Relaxed surfaces of Cu4GeNi (P21/m)

Miller indices refer to the conventional cell with roughly a = 5.0 Å, b = 4.1 Å, c = 7.8 Å, beta = 119.0°. A slab's termination, or an adsorbate's site, needn't be the most stable one. Unless it was free, the lattice is the bulk crystal's, which may come from another functional.

A (001) slab with H added as an adsorbate (32 Cu, 8 Ge, 1 H and 8 Ni atoms), relaxed in r2SCAN with the first 24 atoms held:
49
Lattice="4.1336 5.0125 0 -4.1336 5.0125 0 0 0 26.3454" pbc="T T F"
Ge -1.033 2.523 5.948
Ge -1.033 7.535 5.948
Ni -1.033 5.013 6.069
Ni 3.1 5.013 6.069
Cu -3.1 3.773 6.665
Cu 1.033 3.773 6.665
Cu -3.1 6.264 6.673
Cu 1.033 6.264 6.673
Cu -1.033 1.254 8.163
Cu -1.033 3.77 8.192
Cu 3.1 3.77 8.192
Cu -1.033 6.266 8.163
Cu 1.033 2.524 8.931
Cu -3.1 5.003 8.939
Cu 1.033 5.003 8.939
Cu 1.033 7.536 8.931
Cu -1.033 2.516 10.355
Cu -1.033 5.011 10.375
Cu 3.1 5.011 10.375
Cu -1.033 7.528 10.355
Ge 1.033 1.259 11.199
Ni 1.033 3.754 11.238
Ge 1.033 6.272 11.199
Ni 1.033 8.766 11.238
Ni -1.031 1.26 12.611
Ge -1.036 3.751 12.637
Ni -1.034 6.273 12.604
Ge -1.034 8.762 12.642
Cu 1.03 2.496 13.492
Cu -3.098 5.013 13.468
Cu 1.037 5.013 13.463
Cu 1.03 7.507 13.492
Cu -1.04 2.486 14.924
Cu -1.031 5.014 14.888
Cu 3.099 5.012 14.898
Cu -1.039 7.483 14.926
Cu 1.029 3.757 15.681
Cu -3.105 6.245 15.65
Cu 1.029 6.243 15.655
Cu 1.032 8.769 15.682
Cu -1.028 3.739 17.196
Cu -1.026 6.249 17.212
Cu 3.117 6.233 17.183
Cu -1.014 8.766 17.169
Ni -3.069 5.004 17.824
Ni 1.065 4.997 17.788
Ge 1.033 2.502 17.887
Ge 1.033 7.469 17.891
H -1.545 4.989 18.325

A (001) slab with H added as an adsorbate (32 Cu, 8 Ge, 1 H and 8 Ni atoms), relaxed in r2SCAN with the first 24 atoms held:
49
Lattice="4.1336 5.0125 0 -4.1336 5.0125 0 0 0 26.3454" pbc="T T F"
Ge -1.033 2.523 5.948
Ge -1.033 7.535 5.948
Ni -1.033 5.013 6.069
Ni 3.1 5.013 6.069
Cu -3.1 3.773 6.665
Cu 1.033 3.773 6.665
Cu -3.1 6.264 6.673
Cu 1.033 6.264 6.673
Cu -1.033 1.254 8.163
Cu -1.033 3.77 8.192
Cu 3.1 3.77 8.192
Cu -1.033 6.266 8.163
Cu 1.033 2.524 8.931
Cu -3.1 5.003 8.939
Cu 1.033 5.003 8.939
Cu 1.033 7.536 8.931
Cu -1.033 2.516 10.355
Cu -1.033 5.011 10.375
Cu 3.1 5.011 10.375
Cu -1.033 7.528 10.355
Ge 1.033 1.259 11.199
Ni 1.033 3.754 11.238
Ge 1.033 6.272 11.199
Ni 1.033 8.766 11.238
Ni -1.033 1.26 12.61
Ge -1.033 3.75 12.639
Ni -1.033 6.272 12.601
Ge -1.033 8.761 12.645
Cu 1.034 2.494 13.493
Cu -3.1 5.012 13.466
Cu 1.033 5.012 13.466
Cu 1.033 7.506 13.493
Cu -1.033 2.488 14.924
Cu -1.033 5.019 14.883
Cu 3.1 5.019 14.894
Cu -1.033 7.493 14.922
Cu 1.046 3.762 15.686
Cu -3.11 6.245 15.657
Cu 1.044 6.245 15.657
Cu 1.021 8.775 15.686
Cu -1.033 3.703 17.151
Cu 3.1 3.787 17.196
Cu 3.1 6.213 17.21
Cu -1.033 6.301 17.167
Ni -3.018 5.005 17.824
Ni 0.951 5.005 17.824
Ge 1.032 2.485 17.889
Ge 1.035 7.497 17.889
H -1.033 4.994 18.251

A (001) slab with H added as an adsorbate (32 Cu, 8 Ge, 1 H and 8 Ni atoms), relaxed in r2SCAN with the first 24 atoms held:
49
Lattice="4.1336 5.0125 0 -4.1336 5.0125 0 0 0 26.3454" pbc="T T F"
Ge -1.033 2.523 5.948
Ge -1.033 7.535 5.948
Ni -1.033 5.013 6.069
Ni 3.1 5.013 6.069
Cu -3.1 3.773 6.665
Cu 1.033 3.773 6.665
Cu -3.1 6.264 6.673
Cu 1.033 6.264 6.673
Cu -1.033 1.254 8.163
Cu -1.033 3.77 8.192
Cu 3.1 3.77 8.192
Cu -1.033 6.266 8.163
Cu 1.033 2.524 8.931
Cu -3.1 5.003 8.939
Cu 1.033 5.003 8.939
Cu 1.033 7.536 8.931
Cu -1.033 2.516 10.355
Cu -1.033 5.011 10.375
Cu 3.1 5.011 10.375
Cu -1.033 7.528 10.355
Ge 1.033 1.259 11.199
Ni 1.033 3.754 11.238
Ge 1.033 6.272 11.199
Ni 1.033 8.766 11.238
Ni -1.032 1.255 12.614
Ge -1.037 3.757 12.638
Ni -1.035 6.267 12.614
Ge -1.03 8.77 12.638
Cu 1.033 2.5 13.485
Cu -3.1 5.016 13.47
Cu 1.033 5.017 13.469
Cu 1.033 7.512 13.489
Cu -1.035 2.489 14.912
Cu -1.039 5.021 14.915
Cu 3.105 5.021 14.915
Cu -1.032 7.501 14.912
Cu -3.1 6.256 15.644
Cu -3.1 3.764 15.694
Cu 1.033 3.762 15.68
Cu 1.033 6.259 15.652
Cu -1.036 3.763 17.176
Cu 3.103 3.763 17.176
Cu -1.023 6.259 17.175
Cu 3.09 6.259 17.175
Ni 1.033 5.003 17.773
Ni -3.1 5.053 17.842
Ge 1.033 2.489 17.903
Ge 1.033 7.504 17.914
H -3.1 5.078 19.299

A (001) slab with Cl added as an adsorbate (1 Cl, 32 Cu, 8 Ge and 8 Ni atoms), relaxed in r2SCAN with the first 24 atoms held:
49
Lattice="4.1336 5.0125 0 -4.1336 5.0125 0 0 0 26.3454" pbc="T T F"
Ge -1.033 2.523 5.948
Ge -1.033 7.535 5.948
Ni -1.033 5.013 6.069
Ni 3.1 5.013 6.069
Cu -3.1 3.773 6.665
Cu 1.033 3.773 6.665
Cu -3.1 6.264 6.673
Cu 1.033 6.264 6.673
Cu -1.033 1.254 8.163
Cu -1.033 3.77 8.192
Cu 3.1 3.77 8.192
Cu -1.033 6.266 8.163
Cu 1.033 2.524 8.931
Cu -3.1 5.003 8.939
Cu 1.033 5.003 8.939
Cu 1.033 7.536 8.931
Cu -1.033 2.516 10.355
Cu -1.033 5.011 10.375
Cu 3.1 5.011 10.375
Cu -1.033 7.528 10.355
Ge 1.033 1.259 11.199
Ni 1.033 3.754 11.238
Ge 1.033 6.272 11.199
Ni 1.033 8.766 11.238
Ni -1.033 1.264 12.613
Ge -1.033 3.754 12.63
Ni -1.033 6.277 12.593
Ge -1.033 8.765 12.644
Cu 1.034 2.498 13.504
Cu -3.101 5.017 13.461
Cu 1.034 5.017 13.461
Cu 1.033 7.511 13.504
Cu -1.033 2.491 14.909
Cu -1.033 5.028 14.869
Cu 3.1 5.022 14.898
Cu -1.033 7.505 14.904
Cu -3.121 3.784 15.7
Cu 1.054 3.784 15.7
Cu -3.118 6.243 15.67
Cu 1.052 6.243 15.67
Cu -1.033 3.723 17.07
Cu -1.033 6.298 17.077
Cu 3.1 3.795 17.227
Cu 3.1 6.218 17.233
Ge 1.03 2.492 17.859
Ni -3.018 5.017 17.924
Ni 0.951 5.017 17.924
Ge 1.037 7.505 17.859
Cl -1.033 5.004 19.301

A (001) slab with Cl added as an adsorbate (1 Cl, 32 Cu, 8 Ge and 8 Ni atoms), relaxed in r2SCAN with the first 24 atoms held:
49
Lattice="4.1336 5.0125 0 -4.1336 5.0125 0 0 0 26.3454" pbc="T T F"
Ge -1.033 2.523 5.948
Ge -1.033 7.535 5.948
Ni -1.033 5.013 6.069
Ni 3.1 5.013 6.069
Cu -3.1 3.773 6.665
Cu 1.033 3.773 6.665
Cu -3.1 6.264 6.673
Cu 1.033 6.264 6.673
Cu -1.033 1.254 8.163
Cu -1.033 3.77 8.192
Cu 3.1 3.77 8.192
Cu -1.033 6.266 8.163
Cu 1.033 2.524 8.931
Cu -3.1 5.003 8.939
Cu 1.033 5.003 8.939
Cu 1.033 7.536 8.931
Cu -1.033 2.516 10.355
Cu -1.033 5.011 10.375
Cu 3.1 5.011 10.375
Cu -1.033 7.528 10.355
Ge 1.033 1.259 11.199
Ni 1.033 3.754 11.238
Ge 1.033 6.272 11.199
Ni 1.033 8.766 11.238
Ni -1.03 1.255 12.608
Ge -1.039 3.759 12.636
Ni -1.037 6.268 12.608
Ge -1.027 8.771 12.636
Cu 1.033 5.03 13.447
Cu 1.033 2.493 13.494
Cu -3.1 5.019 13.487
Cu 1.033 7.526 13.499
Cu -1.038 2.492 14.9
Cu -1.037 5.022 14.908
Cu 3.103 5.022 14.908
Cu -1.029 7.505 14.9
Cu 1.033 3.782 15.639
Cu 1.033 6.269 15.641
Cu -3.1 3.784 15.738
Cu -3.1 6.262 15.696
Cu -1.034 3.743 17.162
Cu -1.038 6.245 17.153
Cu 3.105 6.245 17.153
Cu -1.032 8.756 17.162
Ni 1.033 5.018 17.749
Ge 1.033 2.562 17.919
Ni -3.1 4.991 17.92
Ge 1.033 7.477 17.914
Cl -3.1 6.039 19.883

A (100) slab (16 Cu, 4 Ge and 4 Ni atoms), relaxed in r2SCAN:
24
Lattice="4.1336 0 0 0 7.7206 0 0 0 21.4331" pbc="T T F"
Ge 1.033 6.474 7.127
Cu 1.033 1.384 7.2
Cu 1.033 3.939 7.181
Cu 3.1 0.114 7.662
Cu 3.1 2.708 7.729
Ni 3.1 5.341 7.8
Cu 1.033 2.605 9.27
Cu 1.033 5.148 9.33
Ni 1.033 7.686 9.324
Cu 3.1 1.341 9.867
Cu 3.1 3.902 9.948
Ge 3.1 6.479 9.98
Ge 1.033 1.241 11.453
Cu 1.033 3.819 11.485
Cu 1.033 6.38 11.566
Ni 3.1 0.035 12.109
Cu 3.1 2.572 12.103
Cu 3.1 5.115 12.163
Ni 1.033 2.38 13.633
Cu 1.033 5.012 13.704
Cu 1.033 7.607 13.772
Cu 3.1 6.337 14.233
Ge 3.1 1.247 14.306
Cu 3.1 3.782 14.252

A (100) slab with H added as an adsorbate (32 Cu, 8 Ge, 1 H and 8 Ni atoms), relaxed in r2SCAN with the first 24 atoms held:
49
Lattice="-8.2673 0 0 -4.1336 -7.7206 0 0 0 21.4331" pbc="T T F"
Cu -7.234 -3.782 5.931
Cu -3.1 -3.782 5.931
Ge -7.234 -1.247 5.877
Ge -3.1 -1.247 5.877
Cu -11.367 -6.337 5.95
Cu -7.234 -6.337 5.95
Cu -9.301 -7.607 6.412
Cu -5.167 -7.607 6.412
Cu -9.301 -5.012 6.479
Cu -5.167 -5.012 6.479
Ni -9.301 -2.38 6.55
Ni -5.167 -2.38 6.55
Cu -7.234 -5.115 8.02
Cu -3.1 -5.115 8.02
Cu -7.234 -2.572 8.08
Cu -3.1 -2.572 8.08
Ni -7.234 -0.035 8.074
Ni -3.1 -0.035 8.074
Cu -9.301 -6.38 8.617
Cu -5.167 -6.38 8.617
Cu -9.301 -3.819 8.698
Cu -5.167 -3.819 8.698
Ge -5.167 -1.241 8.73
Ge -1.033 -1.241 8.73
Ge -11.367 -6.474 10.195
Ge -7.234 -6.47 10.199
Cu -7.228 -3.898 10.232
Cu -3.095 -3.894 10.248
Cu -7.217 -1.339 10.314
Cu -3.093 -1.342 10.321
Cu -5.173 -5.152 10.846
Ni -9.3 -7.675 10.853
Ni -5.166 -7.701 10.873
Cu -9.304 -5.128 10.863
Cu -9.282 -2.595 10.882
Cu -5.143 -2.606 10.921
Ni -3.129 -5.362 12.361
Ni -7.26 -5.314 12.384
Cu -7.231 -2.707 12.436
Cu -3.111 -2.699 12.49
Cu -7.259 -0.122 12.515
Cu -3.13 -0.079 12.489
Ge -9.328 -6.455 13.036
Ge -5.192 -6.476 13.047
Cu -9.313 -3.935 13.041
Cu -5.186 -3.945 12.998
Cu -5.189 -1.369 12.974
Cu -1.059 -1.369 12.998
H -1.893 -2.638 13.758

A (100) slab with H added as an adsorbate (32 Cu, 8 Ge, 1 H and 8 Ni atoms), relaxed in r2SCAN with the first 24 atoms held:
49
Lattice="-8.2673 0 0 -4.1336 -7.7206 0 0 0 21.4331" pbc="T T F"
Cu -7.234 -3.782 5.931
Cu -3.1 -3.782 5.931
Ge -7.234 -1.247 5.877
Ge -3.1 -1.247 5.877
Cu -11.367 -6.337 5.95
Cu -7.234 -6.337 5.95
Cu -9.301 -7.607 6.412
Cu -5.167 -7.607 6.412
Cu -9.301 -5.012 6.479
Cu -5.167 -5.012 6.479
Ni -9.301 -2.38 6.55
Ni -5.167 -2.38 6.55
Cu -7.234 -5.115 8.02
Cu -3.1 -5.115 8.02
Cu -7.234 -2.572 8.08
Cu -3.1 -2.572 8.08
Ni -7.234 -0.035 8.074
Ni -3.1 -0.035 8.074
Cu -9.301 -6.38 8.617
Cu -5.167 -6.38 8.617
Cu -9.301 -3.819 8.698
Cu -5.167 -3.819 8.698
Ge -5.167 -1.241 8.73
Ge -1.033 -1.241 8.73
Ge -7.23 -6.463 10.204
Ge -11.367 -6.449 10.222
Cu -7.233 -3.898 10.237
Cu -3.099 -3.9 10.235
Cu -3.101 -1.351 10.326
Cu -7.228 -1.331 10.313
Ni -9.297 -7.675 10.837
Ni -5.167 -7.678 10.838
Cu -9.303 -5.141 10.859
Cu -5.161 -5.142 10.866
Cu -9.292 -2.6 10.907
Cu -5.17 -2.603 10.912
Ni -7.246 -5.316 12.394
Ni -3.106 -5.301 12.485
Cu -7.249 -2.707 12.455
Cu -3.11 -2.675 12.475
Cu -7.239 -0.073 12.495
Cu -3.1 -0.109 12.505
Ge -9.279 -6.492 13.037
Cu -9.313 -3.929 13.034
Cu -5.193 -3.922 13.015
Cu -5.194 -1.353 12.956
Cu -1.016 -1.347 12.958
Ge -5.195 -6.473 13.051
H -2.799 -4.021 13.486

A (100) slab with H added as an adsorbate (32 Cu, 8 Ge, 1 H and 8 Ni atoms), relaxed in r2SCAN with the first 24 atoms held:
49
Lattice="-8.2673 0 0 -4.1336 -7.7206 0 0 0 21.4331" pbc="T T F"
Cu -7.234 -3.782 5.931
Cu -3.1 -3.782 5.931
Ge -7.234 -1.247 5.877
Ge -3.1 -1.247 5.877
Cu -11.367 -6.337 5.95
Cu -7.234 -6.337 5.95
Cu -9.301 -7.607 6.412
Cu -5.167 -7.607 6.412
Cu -9.301 -5.012 6.479
Cu -5.167 -5.012 6.479
Ni -9.301 -2.38 6.55
Ni -5.167 -2.38 6.55
Cu -7.234 -5.115 8.02
Cu -3.1 -5.115 8.02
Cu -7.234 -2.572 8.08
Cu -3.1 -2.572 8.08
Ni -7.234 -0.035 8.074
Ni -3.1 -0.035 8.074
Cu -9.301 -6.38 8.617
Cu -5.167 -6.38 8.617
Cu -9.301 -3.819 8.698
Cu -5.167 -3.819 8.698
Ge -5.167 -1.241 8.73
Ge -1.033 -1.241 8.73
Ge -11.367 -6.452 10.22
Ge -7.234 -6.462 10.206
Cu -7.234 -3.899 10.236
Cu -3.1 -3.903 10.233
Cu -3.1 -1.352 10.324
Cu -7.234 -1.333 10.313
Ni -9.298 -7.679 10.839
Ni -5.17 -7.679 10.839
Cu -9.304 -5.142 10.864
Cu -5.164 -5.142 10.864
Cu -9.294 -2.603 10.912
Cu -5.174 -2.603 10.912
Ni -7.234 -5.311 12.4
Ni -3.1 -5.308 12.479
Cu -7.234 -2.715 12.46
Cu -3.1 -2.668 12.467
Cu -7.234 -0.079 12.495
Cu -3.1 -0.107 12.503
Ge -9.276 -6.483 13.044
Ge -5.191 -6.483 13.044
Cu -9.311 -3.926 13.033
Cu -5.156 -3.926 13.033
Cu -5.19 -1.351 12.96
Cu -1.01 -1.351 12.96
H -3.1 -4.026 13.49

A (100) slab with Cl added as an adsorbate (1 Cl, 32 Cu, 8 Ge and 8 Ni atoms), relaxed in r2SCAN with the first 24 atoms held:
49
Lattice="-8.2673 0 0 -4.1336 -7.7206 0 0 0 21.4331" pbc="T T F"
Cu -7.234 -3.782 5.931
Cu -3.1 -3.782 5.931
Ge -7.234 -1.247 5.877
Ge -3.1 -1.247 5.877
Cu -11.367 -6.337 5.95
Cu -7.234 -6.337 5.95
Cu -9.301 -7.607 6.412
Cu -5.167 -7.607 6.412
Cu -9.301 -5.012 6.479
Cu -5.167 -5.012 6.479
Ni -9.301 -2.38 6.55
Ni -5.167 -2.38 6.55
Cu -7.234 -5.115 8.02
Cu -3.1 -5.115 8.02
Cu -7.234 -2.572 8.08
Cu -3.1 -2.572 8.08
Ni -7.234 -0.035 8.074
Ni -3.1 -0.035 8.074
Cu -9.301 -6.38 8.617
Cu -5.167 -6.38 8.617
Cu -9.301 -3.819 8.698
Cu -5.167 -3.819 8.698
Ge -5.167 -1.241 8.73
Ge -1.033 -1.241 8.73
Ge -11.363 -6.468 10.185
Ge -7.233 -6.468 10.185
Cu -7.238 -3.899 10.227
Cu -3.092 -3.899 10.225
Cu -7.242 -1.341 10.305
Cu -3.088 -1.342 10.304
Ni -9.298 -7.674 10.832
Cu -5.164 -5.15 10.83
Ni -5.165 -7.709 10.917
Cu -9.299 -5.114 10.903
Cu -5.165 -2.601 10.893
Cu -9.298 -2.596 10.956
Ni -7.223 -5.341 12.361
Ni -3.108 -5.341 12.362
Cu -7.216 -2.713 12.411
Cu -3.113 -2.715 12.408
Cu -7.217 -0.091 12.471
Cu -3.113 -0.092 12.471
Ge -9.299 -6.481 13.044
Ge -5.166 -6.434 13.05
Cu -5.164 -3.932 12.983
Cu -5.163 -1.378 12.955
Cu -9.297 -3.99 13.121
Cu -1.032 -1.289 13.067
Cl -9.311 -2.583 14.887

A (100) slab with Cl added as an adsorbate (1 Cl, 32 Cu, 8 Ge and 8 Ni atoms), relaxed in r2SCAN with the first 24 atoms held:
49
Lattice="-8.2673 0 0 -4.1336 -7.7206 0 0 0 21.4331" pbc="T T F"
Cu -7.234 -3.782 5.931
Cu -3.1 -3.782 5.931
Ge -7.234 -1.247 5.877
Ge -3.1 -1.247 5.877
Cu -11.367 -6.337 5.95
Cu -7.234 -6.337 5.95
Cu -9.301 -7.607 6.412
Cu -5.167 -7.607 6.412
Cu -9.301 -5.012 6.479
Cu -5.167 -5.012 6.479
Ni -9.301 -2.38 6.55
Ni -5.167 -2.38 6.55
Cu -7.234 -5.115 8.02
Cu -3.1 -5.115 8.02
Cu -7.234 -2.572 8.08
Cu -3.1 -2.572 8.08
Ni -7.234 -0.035 8.074
Ni -3.1 -0.035 8.074
Cu -9.301 -6.38 8.617
Cu -5.167 -6.38 8.617
Cu -9.301 -3.819 8.698
Cu -5.167 -3.819 8.698
Ge -5.167 -1.241 8.73
Ge -1.033 -1.241 8.73
Ge -11.373 -6.466 10.187
Ge -7.229 -6.466 10.187
Cu -7.246 -3.903 10.23
Cu -3.088 -3.903 10.23
Cu -7.248 -1.342 10.302
Cu -3.086 -1.342 10.302
Ni -9.301 -7.685 10.833
Cu -5.167 -5.127 10.818
Cu -9.301 -5.155 10.855
Cu -5.167 -2.599 10.903
Ni -5.167 -7.673 10.95
Cu -9.301 -2.579 10.979
Ni -7.222 -5.367 12.378
Ni -3.112 -5.367 12.378
Cu -7.233 -2.735 12.434
Cu -3.101 -2.735 12.434
Cu -7.239 -0.126 12.473
Cu -3.095 -0.126 12.473
Cu -9.301 -3.996 13.014
Cu -5.167 -3.927 12.993
Cu -5.167 -1.375 12.956
Ge -9.301 -6.495 13.064
Ge -5.167 -6.403 13.105
Cu -1.033 -1.467 13.137
Cl -1.033 -0.274 15.071

A (010) slab with H added as an adsorbate (48 Cu, 12 Ge, 1 H and 12 Ni atoms), relaxed in r2SCAN with the first 36 atoms held:
73
Lattice="-3.7035 6.7744 0 -6.3216 -6.7744 0 0 0 24.4741" pbc="T T F"
Ge -6.249 0.695 5.71
Ge -1.236 0.695 5.71
Cu -6.283 -3.832 5.831
Cu -3.789 -3.828 5.817
Cu -7.516 -1.582 5.821
Cu -5.018 -1.586 5.817
Cu -2.503 -1.582 5.821
Cu -4.974 2.942 5.831
Cu -2.48 2.946 5.817
Cu -3.709 5.188 5.817
Ni -8.76 0.647 5.962
Ni -3.747 0.647 5.962
Cu -6.32 -5.213 7.913
Cu -7.532 -2.963 7.869
Cu -5.06 -2.998 7.855
Ge -8.776 -0.722 7.914
Ni -6.266 -0.653 7.893
Ge -3.764 -0.722 7.914
Ni -1.254 -0.653 7.893
Cu -7.506 1.583 7.898
Cu -5.011 1.562 7.913
Cu -2.493 1.583 7.898
Cu -6.223 3.811 7.869
Cu -3.751 3.776 7.855
Cu -7.51 -1.59 9.944
Cu -5.026 -1.581 9.939
Cu -2.497 -1.59 9.944
Cu -3.717 5.194 9.939
Cu -6.274 -3.784 9.95
Cu -3.799 -3.817 9.952
Ni -8.768 0.681 9.967
Ge -6.258 0.716 9.967
Ni -3.756 0.681 9.967
Ge -1.246 0.716 9.967
Cu -4.965 2.99 9.95
Cu -2.49 2.958 9.952
Cu -6.308 -5.197 12.031
Cu -7.536 -2.966 12.022
Cu -5.065 -2.995 12.024
Ge -8.785 -0.715 12.017
Ni -6.269 -0.684 11.993
Ge -3.764 -0.714 12.017
Ni -1.26 -0.686 12.003
Cu -7.532 1.586 12.04
Cu -4.998 1.578 12.044
Cu -2.52 1.591 12.027
Cu -6.228 3.82 12.03
Cu -3.753 3.788 12.036
Cu -5.017 -1.565 14.048
Ge -1.253 0.712 14.042
Cu -6.28 -3.795 14.135
Cu -3.802 -3.81 14.107
Cu -7.533 -1.586 14.057
Cu -2.508 -1.575 14.108
Ni -8.799 0.658 14.11
Ge -6.263 0.719 14.057
Ni -3.737 0.658 14.109
Cu -2.495 2.95 14.123
Cu -4.971 2.997 14.123
Cu -3.719 5.222 14.089
Ni -6.279 -0.653 15.998
Cu -5.055 -2.959 16.14
Ni -1.26 -0.606 16.09
Cu -7.519 1.582 16.15
Cu -6.311 -5.187 16.217
Cu -7.543 -2.926 16.152
Ge -8.756 -0.715 16.238
Ge -3.814 -0.727 16.241
Cu -5.013 1.583 16.155
Cu -2.521 1.591 16.212
Cu -6.235 3.828 16.168
Cu -3.747 3.831 16.151
H -1.261 0.734 17.056

A (010) slab with H added as an adsorbate (48 Cu, 12 Ge, 1 H and 12 Ni atoms), relaxed in r2SCAN with the first 36 atoms held:
73
Lattice="-3.7035 6.7744 0 -6.3216 -6.7744 0 0 0 24.4741" pbc="T T F"
Ge -6.249 0.695 5.71
Ge -1.236 0.695 5.71
Cu -6.283 -3.832 5.831
Cu -3.789 -3.828 5.817
Cu -7.516 -1.582 5.821
Cu -5.018 -1.586 5.817
Cu -2.503 -1.582 5.821
Cu -4.974 2.942 5.831
Cu -2.48 2.946 5.817
Cu -3.709 5.188 5.817
Ni -8.76 0.647 5.962
Ni -3.747 0.647 5.962
Cu -6.32 -5.213 7.913
Cu -7.532 -2.963 7.869
Cu -5.06 -2.998 7.855
Ge -8.776 -0.722 7.914
Ni -6.266 -0.653 7.893
Ge -3.764 -0.722 7.914
Ni -1.254 -0.653 7.893
Cu -7.506 1.583 7.898
Cu -5.011 1.562 7.913
Cu -2.493 1.583 7.898
Cu -6.223 3.811 7.869
Cu -3.751 3.776 7.855
Cu -7.51 -1.59 9.944
Cu -5.026 -1.581 9.939
Cu -2.497 -1.59 9.944
Cu -3.717 5.194 9.939
Cu -6.274 -3.784 9.95
Cu -3.799 -3.817 9.952
Ni -8.768 0.681 9.967
Ge -6.258 0.716 9.967
Ni -3.756 0.681 9.967
Ge -1.246 0.716 9.967
Cu -4.965 2.99 9.95
Cu -2.49 2.958 9.952
Cu -6.307 -5.195 12.032
Cu -7.536 -2.957 12.023
Cu -5.058 -2.988 12.02
Ge -8.778 -0.715 12.023
Ni -6.279 -0.69 12.008
Ge -3.768 -0.709 12.017
Ni -1.258 -0.677 12.014
Cu -7.533 1.584 12.042
Cu -4.999 1.572 12.049
Cu -2.518 1.587 12.025
Cu -6.227 3.811 12.021
Cu -3.757 3.783 12.016
Cu -6.272 -3.775 14.112
Cu -3.804 -3.814 14.106
Cu -7.54 -1.603 14.106
Cu -5.015 -1.552 14.057
Cu -2.525 -1.59 14.073
Ni -8.807 0.667 14.128
Ge -6.268 0.708 14.066
Ni -3.724 0.672 14.131
Ge -1.25 0.727 14.063
Cu -4.971 2.992 14.119
Cu -2.5 2.964 14.095
Cu -3.708 5.208 14.053
Ni -6.272 -0.661 16.013
Ni -1.268 -0.678 15.996
Cu -5.029 -2.932 16.131
Cu -3.761 3.833 16.127
Cu -6.304 -5.199 16.211
Cu -7.536 -2.941 16.217
Cu -7.516 1.58 16.151
Cu -5.018 1.58 16.156
Cu -2.518 1.578 16.21
Cu -6.238 3.822 16.162
Ge -8.782 -0.709 16.268
Ge -3.776 -0.696 16.275
H -7.576 -4.452 17.076

A (010) slab with H added as an adsorbate (48 Cu, 12 Ge, 1 H and 12 Ni atoms), relaxed in r2SCAN with the first 36 atoms held:
73
Lattice="-3.7035 6.7744 0 -6.3216 -6.7744 0 0 0 24.4741" pbc="T T F"
Ge -6.249 0.695 5.71
Ge -1.236 0.695 5.71
Cu -6.283 -3.832 5.831
Cu -3.789 -3.828 5.817
Cu -7.516 -1.582 5.821
Cu -5.018 -1.586 5.817
Cu -2.503 -1.582 5.821
Cu -4.974 2.942 5.831
Cu -2.48 2.946 5.817
Cu -3.709 5.188 5.817
Ni -8.76 0.647 5.962
Ni -3.747 0.647 5.962
Cu -6.32 -5.213 7.913
Cu -7.532 -2.963 7.869
Cu -5.06 -2.998 7.855
Ge -8.776 -0.722 7.914
Ni -6.266 -0.653 7.893
Ge -3.764 -0.722 7.914
Ni -1.254 -0.653 7.893
Cu -7.506 1.583 7.898
Cu -5.011 1.562 7.913
Cu -2.493 1.583 7.898
Cu -6.223 3.811 7.869
Cu -3.751 3.776 7.855
Cu -7.51 -1.59 9.944
Cu -5.026 -1.581 9.939
Cu -2.497 -1.59 9.944
Cu -3.717 5.194 9.939
Cu -6.274 -3.784 9.95
Cu -3.799 -3.817 9.952
Ni -8.768 0.681 9.967
Ge -6.258 0.716 9.967
Ni -3.756 0.681 9.967
Ge -1.246 0.716 9.967
Cu -4.965 2.99 9.95
Cu -2.49 2.958 9.952
Cu -6.308 -5.201 12.027
Cu -7.541 -2.957 12.022
Cu -5.06 -2.988 12.021
Ge -8.777 -0.716 12.018
Ni -6.272 -0.686 12.017
Ge -3.775 -0.722 12.013
Ni -1.258 -0.67 12.011
Cu -7.533 1.589 12.04
Cu -5.002 1.581 12.033
Cu -2.52 1.593 12.039
Cu -6.229 3.815 12.021
Cu -3.754 3.783 12.022
Cu -6.28 -3.779 14.091
Cu -3.814 -3.806 14.117
Cu -7.538 -1.597 14.104
Cu -5.023 -1.584 14.088
Cu -2.52 -1.575 14.068
Ni -3.775 0.645 14.08
Ni -8.793 0.663 14.116
Ge -6.268 0.72 14.06
Ge -1.249 0.75 14.081
Cu -4.971 2.998 14.113
Cu -2.493 2.968 14.123
Cu -3.713 5.214 14.051
Ni -6.277 -0.612 16.006
Ni -1.264 -0.641 15.999
Cu -6.241 3.838 16.148
Cu -3.75 3.837 16.135
Cu -6.322 -5.191 16.227
Cu -7.551 -2.942 16.218
Cu -5.067 -2.947 16.204
Cu -7.506 1.585 16.151
Cu -5.012 1.6 16.158
Cu -2.541 1.56 16.156
Ge -8.793 -0.703 16.271
Ge -3.789 -0.71 16.261
H -6.308 -3.744 17.113
